Crystal record: K4H2O2BrCl (Pm)

This crystal was built from Na2HOBr (P21/m; itself a constructed crystal) by replacing 50% of the Br by Cl in an ordered pattern, then replacing Na by K.

Our DFT code relaxed the cell in r2SCAN, with our DFT code's soft PAW datasets, plane waves to 500 eV, Gaussian smearing of 0.02 eV. That geometry also served for the hybrid HSE06 (our DFT code). A copy was also relaxed with PBEsol (our DFT code).

Computing times, on virtual CPUs of a shared AMD EPYC server
Method | k-points | One run
r2SCAN (our DFT code) | 4×7×4 | 85 s on 1 CPU
PBEsol (our DFT code) | 4×7×4 | 46 s on 1 CPU
r2SCAN+D3(BJ)-ATM (our DFT code) | 4×7×4 | 54 s on 1 CPU
LC-ωPBE (VASP) | 2×4×2 | not given
HSE06 (our DFT code) | 2×4×2 | 66 s on 1 CPU
HSE06+BSE (VASP) | 4×6×3 | not given
One run is the wall time to compute the 10-atom cell from scratch, at fixed geometry with those k-points, plus any analysis of its bands, orbitals and charges, which differs between methods. The time of a method with +BSE in its name includes its semilocal bands and screening, but not the run whose gap it borrows.

The formation energy's elemental references include the Br2 molecule.

Monoclinic, Pm (No. 6), with a = 6.570 Å, b = 4.227 Å, c = 8.318 Å, β = 108.0°
H 1b (0.657, 1/2, 0.287), 1a (0.347, 0, 0.716)
O 1b (0.811, 1/2, 0.328), 1a (0.193, 0, 0.675)
K 1b (0.214, 1/2, 0.467), 1a (0.786, 0, 0.540), 1b (0.202, 1/2, 0.881), 1a (0.788, 0, 0.108)
Cl 1b (0.682, 1/2, 0.800)
Br 1a (0.320, 0, 0.198)

Property | r2SCAN | HSE06 | PBEsol
Band gap (eV) | 4.35 | 5.29 | 3.69
Formation energy (eV/atom) | −1.719 | n/a | −1.590
Volume per atom (Å³) | 21.97 | n/a | 21.49
Mean static permittivity | 5.9 | n/a | 6.8
Bulk modulus (GPa) | n/a | n/a | 19
Harmonic-mean electron mass (m_e) | 0.447 | n/a | 0.429

In r2SCAN the gap is direct; the valence edge is mainly O p; the conduction edge is mainly K s. LC-ωPBE typically makes a semiconductor's gap 4.5 eV too wide. The hybrid LC-ωPBE in the program VASP disagrees on the band gap, giving 10.72 eV. Excitons were added by the Bethe-Salpeter equation (HSE06+BSE, in VASP), on PBEsol bands moved rigidly to the gap of HSE06. In tests, such excitons' binding energies lay up to 35% above those of published calculations. The ions are held still. In a polar crystal their screening weakens the real binding, at times severalfold if it is well under 1 eV. The equation's k-mesh and limited bands can put its refractive index 5% off, or 10% near the absorption edge. HSE06's gap is often 1 to 3 eV too narrow in a wide-gap crystal, and about 1 eV in a thin film, which puts the excitons too low by as much, and an index up to 15% too high. In HSE06+BSE, the lowest direct exciton's binding energy is 1.17 eV, the lowest bright exciton's energy is 4.12 eV and the mean refractive index at 589 nm is 1.71. The binding energy counts from the smallest direct gap, and that exciton is bright.

At 0 K, r2SCAN finds no imaginary vibration at the zone centre.